Relaxed structures from a DFT study of AlH3(N(CH3)3) adsorbed on Al/Ni-terminated NiAl(110)

They can include metastable forms and reference structures, such as a clean host or a free molecule. Learned potentials proposed many of the starting structures, and made any amorphous part.

A slab (Al33C3H12NNi32), relaxed in rev-vdW-DF2 with the first 32 atoms held:
81
Lattice="9.9787 0 0 -3.3262 9.408 0 0 0 25" pbc="T T F"
Ni 0 0 6
Al 2.495 0 6
Ni 4.989 0 6
Al 7.484 0 6
Al -0.832 2.352 6
Ni 1.663 2.352 6
Al 4.158 2.352 6
Ni 6.652 2.352 6
Ni -1.663 4.704 6
Al 0.832 4.704 6
Ni 3.326 4.704 6
Al 5.821 4.704 6
Al -2.495 7.056 6
Ni 0 7.056 6
Al 2.495 7.056 6
Ni 4.989 7.056 6
Al 0.832 1.176 8.037
Ni 3.326 1.176 8.037
Al 5.821 1.176 8.037
Ni 8.316 1.176 8.037
Ni 0 3.528 8.037
Al 2.495 3.528 8.037
Ni 4.989 3.528 8.037
Al 7.484 3.528 8.037
Al -0.832 5.88 8.037
Ni 1.663 5.88 8.037
Al 4.158 5.88 8.037
Ni 6.653 5.88 8.037
Ni -1.663 8.232 8.037
Al 0.832 8.232 8.037
Ni 3.326 8.232 8.037
Al 5.821 8.232 8.037
Ni 6.663 2.358 10.024
Al 0.839 4.694 10.039
Ni 3.337 4.696 10.029
Al 5.826 4.701 10.045
Ni 8.313 4.692 10.023
Al 2.506 7.049 10.047
Ni 5.001 7.049 10.03
Al 4.169 9.404 10.04
Ni 4.982 0.017 10.056
Al -0.822 2.345 10.051
Ni 1.689 2.335 10.052
Al 4.154 2.334 10.096
Al -2.478 7.065 10.096
Ni -0.017 7.057 10.057
Ni -3.303 9.389 10.052
Al -0.825 9.403 10.112
Ni 8.323 1.157 11.977
Ni 0.021 3.527 11.976
Ni 5.026 3.554 11.972
Ni 6.64 5.837 11.972
Ni 1.678 5.851 11.974
Ni 3.358 8.228 11.977
Al 0.794 1.202 12.091
Al 5.878 1.181 12.116
Al 2.507 3.533 12.14
Al -0.818 5.824 12.114
Al 0.91 8.178 12.054
Al 5.82 8.218 12.14
Ni 3.38 1.14 12.214
Al 7.507 3.511 12.175
Al 4.163 5.876 12.173
Ni -1.613 8.193 12.218
H 3.643 1.364 13.733
H -1.738 7.872 13.74
Al 2.435 0.042 14.177
H 0.91 6.822 14.662
H 2.202 8.859 14.75
H 1.406 0.79 15.155
H -0.609 6.675 15.592
C 0.401 7.105 15.595
H 4.981 0.83 15.748
N 0.317 8.586 15.698
C 1.696 9.143 15.684
H 0.971 6.705 16.451
H 2.267 8.744 16.54
H -1.34 8.526 17.021
C -0.321 8.931 16.994
H 2.948 0.612 17.1
H 0.271 8.503 17.821

A slab (Al33C3H12NNi32), relaxed in rev-vdW-DF2 with the first 32 atoms held:
81
Lattice="9.9787 0 0 -3.3262 9.408 0 0 0 25" pbc="T T F"
Ni 0 0 6
Al 2.495 0 6
Ni 4.989 0 6
Al 7.484 0 6
Al -0.832 2.352 6
Ni 1.663 2.352 6
Al 4.158 2.352 6
Ni 6.652 2.352 6
Ni -1.663 4.704 6
Al 0.832 4.704 6
Ni 3.326 4.704 6
Al 5.821 4.704 6
Al -2.495 7.056 6
Ni 0 7.056 6
Al 2.495 7.056 6
Ni 4.989 7.056 6
Al 0.832 1.176 8.037
Ni 3.326 1.176 8.037
Al 5.821 1.176 8.037
Ni 8.316 1.176 8.037
Ni 0 3.528 8.037
Al 2.495 3.528 8.037
Ni 4.989 3.528 8.037
Al 7.484 3.528 8.037
Al -0.832 5.88 8.037
Ni 1.663 5.88 8.037
Al 4.158 5.88 8.037
Ni 6.653 5.88 8.037
Ni -1.663 8.232 8.037
Al 0.832 8.232 8.037
Ni 3.326 8.232 8.037
Al 5.821 8.232 8.037
Ni 1.688 2.335 10.048
Ni 6.662 2.356 10.026
Al 0.838 4.692 10.037
Ni 3.337 4.692 10.028
Al 5.826 4.7 10.045
Ni 8.315 4.694 10.026
Al 2.509 7.046 10.047
Ni 5.004 7.05 10.029
Ni -3.302 9.391 10.048
Al 4.171 9.406 10.037
Ni 4.985 0.019 10.056
Al -0.822 2.346 10.05
Al 4.155 2.332 10.099
Al -2.476 7.066 10.099
Ni -0.019 7.053 10.056
Al -0.823 9.402 10.114
Ni 8.325 1.155 11.975
Ni 0.023 3.527 11.975
Ni 5.028 3.554 11.973
Ni 1.678 5.843 11.97
Ni 6.641 5.835 11.974
Al 0.916 8.173 12.046
Ni 3.367 8.23 11.97
Al 0.795 1.202 12.082
Al 5.881 1.177 12.129
Al 2.511 3.528 12.14
Al -0.813 5.823 12.129
Al 5.827 8.217 12.14
Ni 3.389 1.134 12.223
Al 7.509 3.51 12.174
Al 4.165 5.875 12.169
Ni -1.602 8.188 12.224
H 3.696 1.306 13.743
H -1.66 7.842 13.745
Al 2.387 0.078 14.168
H 1.031 6.997 14.829
H 2.063 8.452 14.826
H 1.34 0.819 15.139
C 1.348 7.868 15.421
N 0.171 8.704 15.764
H 4.67 1.047 15.974
H -1.095 7.02 15.985
H 1.843 7.519 16.345
C 3.952 0.462 16.564
C -0.777 7.893 16.57
H 3.087 1.092 16.808
H -1.657 8.502 16.815
H 4.437 0.114 17.492
H -0.286 7.553 17.497

A slab (Al33C3H12NNi32), relaxed in rev-vdW-DF2 with the first 32 atoms held:
81
Lattice="9.9787 0 0 -3.3262 9.408 0 0 0 25" pbc="T T F"
Ni 0 0 6
Al 2.495 0 6
Ni 4.989 0 6
Al 7.484 0 6
Al -0.832 2.352 6
Ni 1.663 2.352 6
Al 4.158 2.352 6
Ni 6.652 2.352 6
Ni -1.663 4.704 6
Al 0.832 4.704 6
Ni 3.326 4.704 6
Al 5.821 4.704 6
Al -2.495 7.056 6
Ni 0 7.056 6
Al 2.495 7.056 6
Ni 4.989 7.056 6
Al 0.832 1.176 8.037
Ni 3.326 1.176 8.037
Al 5.821 1.176 8.037
Ni 8.316 1.176 8.037
Ni 0 3.528 8.037
Al 2.495 3.528 8.037
Ni 4.989 3.528 8.037
Al 7.484 3.528 8.037
Al -0.832 5.88 8.037
Ni 1.663 5.88 8.037
Al 4.158 5.88 8.037
Ni 6.653 5.88 8.037
Ni -1.663 8.232 8.037
Al 0.832 8.232 8.037
Ni 3.326 8.232 8.037
Al 5.821 8.232 8.037
Ni 0.001 0.01 10.026
Al 2.49 0.004 10.045
Ni 4.978 0.012 10.028
Al 7.477 0.012 10.037
Ni 1.654 2.348 10.026
Ni 6.628 2.369 10.047
Al 0.818 4.707 10.038
Ni 8.291 4.721 10.048
Ni -0.015 7.063 10.029
Al 2.481 7.066 10.047
Al 4.161 2.373 10.099
Al 9.138 2.358 10.05
Ni 3.33 4.685 10.057
Al 5.812 4.71 10.114
Al 7.466 7.046 10.099
Ni 5.008 7.059 10.056
Ni 3.288 1.151 11.973
Ni 8.292 1.177 11.975
Ni -0.009 3.549 11.976
Ni 1.623 5.882 11.97
Al 4.074 5.939 12.046
Ni -1.652 8.277 11.974
Ni 3.312 8.27 11.97
Al 5.805 1.177 12.14
Al 2.434 3.527 12.129
Al 7.52 3.502 12.082
Al -0.837 5.895 12.14
Al 5.803 8.289 12.129
Al 0.807 1.194 12.174
Ni 4.926 3.571 12.223
Ni 6.592 5.924 12.223
Al 0.825 8.237 12.169
H 4.621 3.4 13.745
H 6.657 6.267 13.745
Al 5.929 4.627 14.169
H 2.935 5.687 14.821
H 3.981 7.131 14.825
H 6.972 3.881 15.142
C 3.655 6.265 15.417
N 4.823 5.418 15.764
H 3.633 3.679 15.974
H 6.107 7.089 15.984
H 3.161 6.62 16.339
C 4.356 4.257 16.564
C 5.777 6.221 16.571
H 5.214 3.619 16.811
H 6.649 5.603 16.822
H 3.872 4.611 17.49
H 5.286 6.57 17.495

A slab (Al33C3H12NNi32), relaxed in rev-vdW-DF2 with the first 32 atoms held:
81
Lattice="9.9787 0 0 -3.3262 9.408 0 0 0 25" pbc="T T F"
Ni 0 0 6
Al 2.495 0 6
Ni 4.989 0 6
Al 7.484 0 6
Al -0.832 2.352 6
Ni 1.663 2.352 6
Al 4.158 2.352 6
Ni 6.652 2.352 6
Ni -1.663 4.704 6
Al 0.832 4.704 6
Ni 3.326 4.704 6
Al 5.821 4.704 6
Al -2.495 7.056 6
Ni 0 7.056 6
Al 2.495 7.056 6
Ni 4.989 7.056 6
Al 0.832 1.176 8.037
Ni 3.326 1.176 8.037
Al 5.821 1.176 8.037
Ni 8.316 1.176 8.037
Ni 0 3.528 8.037
Al 2.495 3.528 8.037
Ni 4.989 3.528 8.037
Al 7.484 3.528 8.037
Al -0.832 5.88 8.037
Ni 1.663 5.88 8.037
Al 4.158 5.88 8.037
Ni 6.653 5.88 8.037
Ni -1.663 8.232 8.037
Al 0.832 8.232 8.037
Ni 3.326 8.232 8.037
Al 5.821 8.232 8.037
Al 2.482 0.009 10.047
Ni 9.965 0.006 10.029
Ni 1.653 2.362 10.028
Al 4.152 2.362 10.037
Ni 6.654 2.361 10.026
Al 9.142 2.355 10.045
Ni 3.302 4.72 10.048
Al 5.813 4.71 10.05
Ni 8.307 4.699 10.026
Ni 4.967 7.073 10.047
Al 7.472 7.058 10.037
Ni 5.009 0.002 10.057
Al 0.835 4.723 10.098
Ni 0.006 7.037 10.057
Al 2.488 7.062 10.114
Al 4.14 9.397 10.1
Ni 3.313 1.212 11.971
Ni 8.328 1.22 11.974
Ni -0.037 3.502 11.973
Ni 4.968 3.528 11.975
Ni 6.645 5.901 11.975
Ni -1.701 8.233 11.971
Al 0.749 8.29 12.048
Al 5.804 1.231 12.13
Al 2.48 3.526 12.139
Al -0.89 5.878 12.129
Al 4.197 5.853 12.081
Al 5.817 8.246 12.141
Al 0.826 1.18 12.17
Al 7.461 3.545 12.174
Ni 1.603 5.92 12.22
Ni 3.267 8.274 12.226
H 1.3 5.741 13.739
H 3.325 8.612 13.75
Al 2.609 6.967 14.167
H -0.381 8.028 14.824
H 3.999 0.058 14.852
H 3.657 6.218 15.131
C 0.34 8.594 15.431
N 1.501 7.736 15.77
H 0.302 5.998 15.945
H 2.793 9.396 16.025
H -0.156 8.939 16.356
C 1.025 6.563 16.548
C 2.455 8.52 16.596
H 1.879 5.917 16.787
H 3.322 7.893 16.841
H 0.54 6.903 17.479
H 1.96 8.855 17.523
